Relaxed structures from a DFT study of these cases:
- bulk polar (Pca21) ZrO2; stress-free
- bulk bcc W; stress-free
- a shorted capacitor of polar (Pca21) ZrO2 (111) between W(111) electrodes; 6 cation planes thick, bcc W strained to fit the film, abrupt single-domain model

They can include metastable forms, forms that only their symmetry keeps from distorting, and reference structures, such as a clean host or a free molecule. Many lattices were held, and may come from another functional. Learned potentials proposed many of the starting structures, and made any amorphous part.

A periodic stack of film and electrode (48 O, 27 W and 24 Zr atoms), relaxed in r2SCAN+rVV10 with its third lattice vector free:
99
Lattice="-3.5037 6.2559 0 -7.3049 0 0 0.0605 -2.4137 27.6929" pbc="T T T"
Zr -7.266 6.188 0.023
Zr -9.066 3.346 0.158
O -3.452 1.955 0.537
O -7.048 2.996 0.895
O -9.005 5.355 0.914
O -0.641 0.356 1.682
O -4.63 3.702 1.97
O -3.345 -0.04 2.135
O -9.189 3.219 2.281
O -5.519 1.148 2.753
Zr -3.556 2.013 2.803
Zr -7.329 2.083 2.86
Zr -8.713 5.268 3.013
Zr -5.162 5.321 3.084
O -6.993 4.083 3.506
O -1.726 1.2 3.823
O -3.217 5.087 3.908
O -4.12 2.523 4.673
O -4.599 -0.401 4.956
O -6.863 2.094 5.076
O -5.364 5.322 5.227
O -9.016 3.281 5.715
Zr -7.046 4.127 5.756
Zr -1.405 1.143 5.935
Zr -3.521 4.208 5.873
Zr -5.186 1.217 6.054
O -6.985 -0.036 6.469
O -5.243 3.322 6.798
O -3.212 0.98 6.86
O -7.626 4.652 7.635
O -8.098 1.731 7.906
O -3.061 4.222 8.037
O -5.363 1.194 8.19
O -5.212 5.414 8.645
Zr -7.053 0.004 8.714
Zr -3.514 0.081 8.826
Zr -4.909 3.273 8.904
Zr -8.685 3.346 9.008
O -3.179 2.095 9.431
O -5.25 -0.805 9.762
O -6.717 3.113 9.827
O -7.65 0.539 10.593
O -4.274 3.906 10.821
O -3.049 0.073 10.994
O -8.856 3.334 11.156
O -5.217 1.286 11.545
Zr -3.256 2.137 11.663
Zr -7.03 2.195 11.761
Zr -4.911 -0.835 11.858
Zr -1.345 -0.789 11.992
O -6.647 4.22 12.417
O -1.483 1.346 12.733
O -6.696 -0.953 12.795
O -3.993 2.801 13.412
O -4.174 -0.116 13.787
O -6.585 2.098 13.932
O -1.502 -0.735 14.188
O -8.637 3.566 14.465
Zr -6.796 4.317 14.545
Zr -8.262 1.23 14.784
Zr -3.262 4.179 14.781
Zr -4.873 1.344 14.991
O -6.521 -0.064 15.373
O -2.864 1.891 15.482
O -5.18 3.438 15.59
W -6.193 -0.277 17.349
W -2.483 1.837 17.422
W -5.901 3.821 17.435
W -3.713 -0.293 18.208
W -7.315 1.823 18.267
W -3.543 3.938 18.37
W -1.279 -0.237 19.24
W -8.44 3.921 19.238
W -4.857 1.802 19.26
W -6.121 -0.241 20.261
W -2.433 1.829 20.274
W -6.031 3.92 20.263
W -3.7 -0.253 21.227
W -7.291 1.839 21.218
W -3.593 3.915 21.215
W -1.252 -0.247 22.16
W -4.874 1.842 22.223
W -8.461 3.917 22.192
W -6.153 -0.195 23.209
W -2.374 1.812 23.195
W -6.069 3.903 23.218
W -3.577 3.916 24.031
W -3.719 -0.222 24.112
W -7.301 1.861 24.296
W -1.277 -0.413 24.976
W -8.567 4.032 25.032
W -4.686 1.963 25.173
O -7.984 2.334 26.347
O -1.127 -0.781 26.881
O -3.386 1.787 26.946
O -5.509 -1.392 26.969
O -5.496 2.782 27.234
Zr -3.474 3.795 27.456
Zr -5.146 0.629 27.672
